Relaxed point defects in LaScO3 (Pnma)

Each is one defect in a periodic cell, named by the atoms that it adds and removes. Nearby atoms may have rearranged, and its site needn't be the most stable one. Unless it was free, the lattice is the bulk crystal's, which may come from another functional.

One interstitial H atom (HLa16O48Sc16, charge -1), relaxed in r2SCAN:
81
Lattice="0 0 11.3565 -5.7957 -8.097 5.6783 5.7957 -8.097 5.6783" pbc="T T T"
Sc -2.9 -4.053 2.874
La -0.292 -2.086 2.88
O 1.189 -3.687 3.964
O -1.697 -3.57 4.541
O -0.162 -6.051 5.11
Sc 0.003 -8.077 5.689
La 3.159 -6.071 5.729
Sc 0.042 -4.027 5.657
La -2.608 -6.074 5.802
O 0.368 -1.975 6.157
O -4.015 -7.689 6.757
O 1.741 -4.459 6.83
O 1.689 -7.641 6.861
O 4.523 -7.621 7.255
O -1.201 -7.657 7.359
O -1.139 -4.428 7.368
O -2.769 -10.127 7.961
O 3.086 -10.114 7.955
La 0.247 -6.076 8.446
Sc 2.915 -8.082 8.524
Sc 2.896 -4.055 8.547
Sc -2.885 -4.037 8.532
La -0.21 -2.005 8.517
La -0.24 -10.11 8.558
Sc -2.974 -8.119 8.613
O -3.075 -6.073 9.069
O 2.712 -6.061 9.097
O -5.01 -8.33 9.203
O 1.207 -11.675 9.705
O 1.228 -8.535 9.692
O 1.156 -3.628 9.656
O -1.518 -8.721 10.043
O -1.669 -11.79 10.143
O 4.048 -8.471 10.244
O -1.73 -3.611 10.216
O -0.172 -14.175 10.83
H -3.59 -8.102 10.777
O -0.252 -6.088 10.763
La 2.643 -10.073 11.282
Sc -5.618 -8.062 11.269
Sc -0.006 -8.097 11.321
Sc -0.008 -4.068 11.342
Sc 0.035 -12.151 11.361
La -2.942 -10.23 11.381
La 3.218 -6.138 11.427
La -2.707 -6.061 11.458
O 0.18 -2.046 11.917
O 0.14 -10.124 11.954
O 1.717 -12.571 12.539
O 1.69 -7.682 12.519
O 1.703 -4.531 12.493
O -4.263 -7.433 12.814
O -1.226 -12.523 12.997
O -1.267 -7.667 12.971
O 4.596 -7.671 12.965
O -1.18 -4.493 13.056
O 3.13 -10.121 13.61
O -2.719 -10.096 13.687
La 0.244 -14.188 14.077
La 0.27 -6.091 14.12
Sc 2.922 -8.105 14.174
Sc -2.929 -8.04 14.245
Sc 2.884 -4.054 14.16
La -0.267 -10.099 14.288
O 2.743 -6.088 14.726
O -3.069 -6.035 14.854
O 1.192 -8.498 15.349
O 1.211 -11.664 15.358
O -4.594 -8.595 15.399
O 4.115 -8.534 15.83
O -1.695 -11.69 15.862
O -1.699 -8.501 15.88
O -0.115 -14.138 16.438
Sc 0.013 -12.128 17.016
La -3.163 -10.085 16.985
La 2.66 -10.105 16.973
Sc -5.781 -8.106 17.033
O 0.2 -10.097 17.566
O 1.711 -12.519 18.22
O -1.203 -12.563 18.66
La 0.193 -14.141 19.824

One interstitial H atom (HLa40O120Sc40, charge +1), relaxed in r2SCAN:
201
Lattice="5.7957 8.097 -11.3565 5.7957 -8.097 -11.3565 -11.5914 8.097 -5.6783" pbc="T T T"
O 3.096 6.041 -26.16
La -0.285 6.056 -25.479
O 1.175 4.481 -24.397
O 1.18 7.674 -24.404
O 4.075 4.475 -23.87
O -1.719 7.664 -23.872
Sc -0.002 4.047 -22.711
Sc 5.79 4.046 -22.704
La 2.642 6.053 -22.746
Sc -0.001 8.099 -22.716
La -2.639 10.121 -22.651
La 8.941 2.025 -22.649
O 0.191 6.076 -22.148
O 7.505 0.43 -21.551
O 1.717 3.63 -21.551
O 7.505 3.62 -21.551
O 1.712 8.524 -21.547
O 10.396 0.436 -21.034
O -1.178 3.627 -21.022
O 4.609 3.624 -21.021
O -1.185 8.535 -21.043
O -2.706 6.075 -20.427
O 3.084 6.07 -20.418
Sc 2.891 0.004 -19.859
Sc 8.683 0 -19.869
La 0.249 2.024 -19.925
La 6.05 2.024 -19.932
Sc -2.9 4.049 -19.88
Sc 2.89 4.045 -19.859
Sc -2.897 8.105 -19.882
Sc 2.886 8.088 -19.851
La 0.236 10.121 -19.927
Sc -2.898 12.138 -19.882
La -0.258 6.062 -19.809
O -3.098 2.024 -19.33
O 2.698 2.024 -19.304
O 8.504 2.024 -19.307
O -3.095 10.121 -19.311
O 1.165 -0.416 -18.695
O 6.967 -0.425 -18.718
O -4.614 4.479 -18.708
O 1.166 4.466 -18.695
O 6.967 4.473 -18.718
O -4.614 7.663 -18.714
O 1.173 7.655 -18.707
O -4.613 12.58 -18.713
O 4.067 -0.419 -18.176
O -1.733 4.465 -18.175
O 4.067 4.467 -18.176
O -1.714 7.678 -18.197
O -0.21 2.024 -17.594
O 5.599 2.024 -17.594
O -0.186 10.121 -17.594
La 2.628 -2.019 -17.092
La 8.433 -2.024 -17.09
La -3.171 6.097 -17.147
La 2.628 6.067 -17.091
Sc -0.025 0.01 -17.013
Sc 5.794 0 -17.031
La -2.667 2.024 -17.007
La 3.159 2.024 -16.973
Sc -0.024 4.038 -17.014
Sc 5.794 4.049 -17.031
Sc -0.004 8.095 -17.024
La -2.642 10.121 -16.972
O 0.177 -2.013 -16.451
O 5.989 -2.024 -16.47
O -5.607 6.073 -16.456
O 0.177 6.061 -16.45
O 5.989 6.073 -16.469
O -5.607 14.17 -16.456
O 7.515 -4.469 -15.882
O -4.095 0.444 -15.852
O 1.707 0.44 -15.859
O 7.514 0.427 -15.883
O -4.096 3.605 -15.852
O 1.707 3.608 -15.859
O 7.514 3.622 -15.883
O -4.086 8.539 -15.876
O 1.717 8.52 -15.875
O -4.087 11.703 -15.875
O 4.62 0.421 -15.345
O -1.228 0.503 -15.316
O -1.228 3.546 -15.317
O 4.619 3.627 -15.346
O -1.182 8.537 -15.346
O -1.183 11.706 -15.347
O 3.084 -2.025 -14.757
O -2.7 6.104 -14.803
O 3.084 6.073 -14.756
La -5.58 2.024 -14.295
H -2.224 2.025 -14.251
La 0.368 2.025 -14.264
La 6.045 2.024 -14.253
La -5.551 10.118 -14.259
La 0.255 10.121 -14.254
Sc 2.899 -4.051 -14.193
Sc -2.935 -0.149 -14.219
Sc 2.918 -0.011 -14.188
Sc 2.917 4.059 -14.188
Sc -2.935 4.197 -14.218
Sc -2.902 8.114 -14.194
Sc 2.9 8.099 -14.193
Sc -2.903 12.128 -14.194
La -0.239 -2.043 -14.112
La 5.538 -2.028 -14.134
La -6.08 6.089 -14.122
La -0.239 6.091 -14.111
La 5.538 6.077 -14.134
O -3.007 2.024 -13.664
O 2.752 2.024 -13.624
O -3.101 10.121 -13.616
O 1.183 -3.624 -13.028
O 1.182 -0.415 -13.039
O -4.616 4.471 -13.047
O 1.184 4.464 -13.038
O -4.62 7.664 -13.04
O 1.184 7.673 -13.028
O 4.077 -3.62 -12.509
O -1.726 -0.475 -12.53
O 4.081 -0.443 -12.508
O -7.514 4.481 -12.516
O -1.726 4.523 -12.53
O 4.081 4.491 -12.509
O -7.521 7.669 -12.511
O -1.721 7.67 -12.512
O 4.077 7.669 -12.507
O -7.521 12.574 -12.511
O -5.967 2.024 -11.951
O 5.611 -6.073 -11.911
O -0.227 2.025 -11.949
O 5.594 2.025 -11.92
O -5.993 10.121 -11.915
O -0.198 10.121 -11.912
Sc 5.789 -4.042 -11.354
La 2.637 -2.026 -11.413
Sc -0.012 0.001 -11.368
Sc 5.791 0.001 -11.351
Sc -5.797 4.046 -11.359
Sc -0.012 4.047 -11.368
Sc 5.792 4.048 -11.351
La -3.153 6.093 -11.388
La 2.637 6.075 -11.412
Sc -5.797 8.098 -11.354
Sc 5.79 8.09 -11.354
La 3.155 2.024 -11.279
Sc -0.005 8.099 -11.347
La -8.438 10.121 -11.29
La -2.644 10.121 -11.279
La -2.624 2.024 -11.183
O 0.181 -2.02 -10.791
O -5.605 6.07 -10.791
O 0.182 6.069 -10.791
O 1.699 0.435 -10.199
O -4.084 3.621 -10.19
O 1.699 3.613 -10.198
O -4.079 8.516 -10.194
O 4.6 -4.485 -9.677
O 4.602 0.426 -9.672
O -1.211 0.453 -9.69
O -6.982 3.609 -9.687
O -1.211 3.596 -9.691
O 4.602 3.622 -9.673
O -6.973 8.518 -9.665
O -1.187 8.522 -9.664
O 3.077 -2.024 -9.079
O -8.502 6.071 -9.071
O -2.712 6.075 -9.061
O 3.077 6.073 -9.079
La 0.255 2.025 -8.575
Sc 2.887 -4.048 -8.513
Sc 2.882 0.002 -8.514
Sc 2.882 4.047 -8.514
Sc -2.91 4.057 -8.495
La -6.053 6.083 -8.452
La -0.259 6.08 -8.45
Sc -8.697 8.097 -8.523
La -0.259 -2.032 -8.45
O -3.102 2.024 -7.956
O 2.696 2.025 -7.949
O 1.166 -0.426 -7.366
O -4.622 4.49 -7.351
O 1.166 4.475 -7.365
O -10.41 7.666 -7.352
O -1.725 -0.429 -6.826
O -7.51 4.467 -6.841
O -1.724 4.478 -6.827
O -7.528 7.68 -6.82
O -0.201 2.025 -6.239
La -8.966 6.049 -5.79
La 2.637 -2.024 -5.733
Sc -0.004 0 -5.676
Sc -0.004 4.049 -5.676
Sc -5.8 4.05 -5.668
La -2.647 2.025 -5.611
O 1.719 0.422 -4.526
O -4.079 3.626 -4.517
O -1.178 0.425 -3.987
O -1.178 3.624 -3.987
La 0.246 2.024 -2.897
O -3.086 2.024 -2.273

One interstitial H atom (HLa40O120Sc40, atomic moments summing to 0.7 μB), relaxed in r2SCAN:
201
Lattice="5.7957 8.097 -11.3565 5.7957 -8.097 -11.3565 -11.5914 8.097 -5.6783" pbc="T T T"
O 3.086 6.068 -26.138
La -0.303 6.022 -25.523
O 1.028 7.718 -24.587
O 1.18 4.473 -24.406
O 4.074 4.445 -23.868
O -1.748 7.677 -23.847
La 2.704 6.017 -22.754
Sc 5.806 4.038 -22.709
Sc 0.006 4.058 -22.724
Sc -0.018 8.11 -22.698
La -2.647 10.113 -22.653
La 8.953 2.017 -22.646
O 0.245 6.096 -22.174
O 7.508 0.427 -21.555
O 1.732 3.637 -21.572
O 7.511 3.613 -21.556
O 1.602 8.616 -21.399
O -1.209 8.53 -21.052
O 10.398 0.427 -21.046
O -1.166 3.644 -21.032
O 4.61 3.627 -21.032
O -2.697 6.076 -20.447
O 3.084 6.076 -20.437
Sc 8.69 0.002 -19.872
La 0.253 2.03 -19.945
La 6.051 2.02 -19.94
Sc 2.896 4.043 -19.865
Sc -2.894 4.058 -19.88
Sc -2.904 8.095 -19.876
Sc 2.883 8.111 -19.85
La 0.246 10.132 -19.933
Sc -2.901 12.144 -19.879
La -0.246 6.082 -19.817
O -3.084 2.029 -19.325
O 2.698 2.027 -19.31
O 8.495 2.023 -19.311
O -3.088 10.12 -19.308
O 1.174 -0.425 -18.727
O 6.963 -0.424 -18.722
O -4.614 4.478 -18.722
O 1.175 4.482 -18.725
O 6.973 4.474 -18.718
O 1.194 7.635 -18.677
O -4.617 7.664 -18.718
O -4.621 12.568 -18.726
O 4.068 -0.421 -18.188
O -1.717 4.484 -18.195
O 4.075 4.477 -18.191
O -1.713 7.67 -18.198
O -0.191 2.028 -17.611
O 5.6 2.026 -17.603
O -0.192 10.118 -17.584
La 2.635 -2.018 -17.094
La 8.42 -2.019 -17.102
La -3.157 6.072 -17.099
La 2.636 6.076 -17.095
Sc -0.002 0.003 -17.045
Sc 5.788 0.001 -17.036
La -2.639 2.033 -16.984
La 3.153 2.02 -16.969
Sc 5.793 4.048 -17.033
Sc -0.002 4.052 -17.038
Sc 0 8.092 -17.027
La -2.637 10.118 -16.973
O 0.186 -2.02 -16.482
O 5.983 -2.023 -16.468
O -5.605 6.072 -16.468
O 0.189 6.068 -16.455
O 5.991 6.073 -16.471
O -5.61 14.165 -16.491
O 7.516 -4.469 -15.885
O -4.05 0.42 -15.925
O 1.712 0.427 -15.879
O 7.499 0.433 -15.875
O -4.078 3.623 -15.885
O 1.717 3.618 -15.883
O 7.509 3.615 -15.882
O -4.079 8.525 -15.883
O 1.714 8.528 -15.868
O -4.084 11.711 -15.884
O -1.184 0.44 -15.371
O 4.611 0.431 -15.353
O -1.177 3.626 -15.353
O 4.612 3.618 -15.352
O -1.182 11.716 -15.351
O -1.181 8.52 -15.345
O 3.087 -2.025 -14.761
O -2.709 6.072 -14.762
O 3.086 6.071 -14.757
La -5.536 2.013 -14.273
La 0.249 2.031 -14.262
La 6.052 2.024 -14.265
La -5.539 10.116 -14.264
La 0.256 10.121 -14.262
Sc 2.897 -4.049 -14.192
Sc -2.872 0.002 -14.23
Sc 2.896 -0.001 -14.195
Sc -2.9 4.045 -14.199
Sc 2.895 4.045 -14.197
Sc -2.901 8.094 -14.197
Sc 2.896 8.096 -14.193
Sc -2.904 12.145 -14.209
La -0.247 -2.032 -14.134
La 5.533 -2.026 -14.13
La -6.057 6.067 -14.132
La -0.265 6.068 -14.127
La 5.532 6.072 -14.134
O -3.072 2.021 -13.654
O 2.697 2.023 -13.631
O -3.097 10.118 -13.639
O 1.184 -3.622 -13.031
O 1.202 -0.439 -13.028
O -4.617 4.474 -13.041
O 1.174 4.469 -13.04
O -4.625 7.671 -13.047
O 1.179 7.662 -13.036
O -1.636 -0.533 -12.596
O 4.079 -3.614 -12.514
O 4.08 -0.431 -12.514
O -7.516 4.481 -12.518
O -1.726 4.476 -12.508
O 4.07 4.47 -12.512
O -7.519 7.675 -12.515
O -1.726 7.669 -12.508
O 4.074 7.665 -12.513
O -7.519 12.575 -12.515
H -3.774 0.208 -12.176
O 5.604 -6.073 -11.928
O -5.988 2.027 -11.933
O -0.209 2.017 -11.927
O 5.596 2.02 -11.926
O -5.985 10.129 -11.923
O -0.19 10.116 -11.923
Sc 5.794 -4.048 -11.357
La 2.638 -2.023 -11.423
Sc -0.005 -0.008 -11.372
Sc 5.794 -0.002 -11.358
Sc -5.803 4.048 -11.361
Sc -0.007 4.044 -11.356
Sc 5.793 4.04 -11.368
La -3.163 6.068 -11.416
La 2.638 6.07 -11.424
Sc -5.799 8.099 -11.36
Sc -0.002 8.094 -11.355
La 3.15 2.018 -11.296
La -2.662 2.053 -11.271
La -8.433 10.129 -11.295
La -2.637 10.116 -11.304
O 0.174 -2.033 -10.781
O -5.612 6.077 -10.796
O 0.191 6.068 -10.793
O 1.701 0.426 -10.198
O -4.081 3.645 -10.195
O 1.709 3.604 -10.202
O -4.08 8.53 -10.205
O 4.609 -4.479 -9.68
O -1.229 0.431 -9.713
O 4.608 0.431 -9.677
O -6.985 3.62 -9.683
O -1.176 3.626 -9.658
O 4.613 3.629 -9.67
O -6.977 8.535 -9.68
O -1.184 8.528 -9.674
O 3.085 -2.024 -9.085
O -8.503 6.073 -9.087
O -2.707 6.076 -9.081
O 3.07 6.066 -9.081
La 0.24 2.012 -8.584
Sc 2.898 -4.051 -8.521
Sc 2.891 0 -8.518
Sc 2.876 4.036 -8.517
Sc -2.901 4.053 -8.504
La -6.057 6.071 -8.457
La -0.263 6.077 -8.456
Sc -8.693 8.098 -8.527
Sc -2.902 8.099 -8.519
La -0.259 -2.03 -8.445
O 2.692 2.021 -7.95
O -3.075 2.037 -7.919
O 1.172 -0.431 -7.367
O -4.621 4.48 -7.36
O 1.171 4.479 -7.364
O -10.42 7.674 -7.381
O -1.714 -0.43 -6.833
O -7.516 4.471 -6.839
O -1.721 4.492 -6.828
O -7.513 7.668 -6.847
O -0.195 2.026 -6.246
La -8.954 6.079 -5.754
La 2.645 -2.025 -5.744
Sc -0.001 0.002 -5.679
Sc -5.8 4.05 -5.678
Sc -0.004 4.049 -5.681
La -2.64 2.028 -5.597
O 1.722 0.432 -4.534
O -4.084 3.628 -4.515
O -1.179 0.428 -3.993
O -1.18 3.619 -3.993
La 0.262 2.025 -2.907
O -3.092 2.024 -2.273
Sc 0.001 0 -0.008
